Relaxed crystal structures

Sr2PI (R-3m), relaxed in HSEsol:
{"group": "R-3m", "cell": {"a": 4.481, "c": 23.205}, "sites": [["Sr", "6c", 0, 0, 0.2684], ["P", "3a", 0, 0, 0], ["I", "3b", 0, 0, 0.5]]}

Ba2PCl (R-3m), relaxed in HSEsol:
{"group": "R-3m", "cell": {"a": 4.606, "c": 22.389}, "sites": [["Ba", "6c", 0, 0, 0.2587], ["P", "3a", 0, 0, 0], ["Cl", "3b", 0, 0, 0.5]]}

SrZrN2 (R-3m), relaxed in HSEsol:
{"group": "R-3m", "cell": {"a": 3.337, "c": 17.584}, "sites": [["Sr", "3a", 0, 0, 0], ["Zr", "3b", 0, 0, 0.5], ["N", "6c", 0, 0, 0.2334]]}

LaLuN2 (R-3m), relaxed in HSEsol:
{"group": "R-3m", "cell": {"a": 3.517, "c": 17.385}, "sites": [["La", "3a", 0, 0, 0], ["Lu", "3b", 0, 0, 0.5], ["N", "6c", 0, 0, 0.2433]]}

Ba2SbCl (R-3m), relaxed in HSEsol:
{"group": "R-3m", "cell": {"a": 4.924, "c": 22.153}, "sites": [["Ba", "6c", 0, 0, 0.2517], ["Sb", "3a", 0, 0, 0], ["Cl", "3b", 0, 0, 0.5]]}

LuYN2 (R-3m), relaxed in HSEsol:
{"group": "R-3m", "cell": {"a": 3.384, "c": 16.575}, "sites": [["Y", "3a", 0, 0, 0], ["Lu", "3b", 0, 0, 0.5], ["N", "6c", 0, 0, 0.2484]]}

LiYSe2 (R-3m), relaxed in HSEsol:
{"group": "R-3m", "cell": {"a": 4.016, "c": 19.184}, "sites": [["Li", "3a", 0, 0, 0], ["Y", "3b", 0, 0, 0.5], ["Se", "6c", 0, 0, 0.2513]]}

YInS2 (R-3m), relaxed in HSEsol:
{"group": "R-3m", "cell": {"a": 3.937, "c": 22.2}, "sites": [["In", "3a", 0, 0, 0], ["Y", "3b", 0, 0, 0.5], ["S", "6c", 0, 0, 0.2343]]}

Ba2AsCl (R-3m), relaxed in HSEsol:
{"group": "R-3m", "cell": {"a": 4.692, "c": 22.351}, "sites": [["Ba", "6c", 0, 0, 0.2569], ["As", "3a", 0, 0, 0], ["Cl", "3b", 0, 0, 0.5]]}
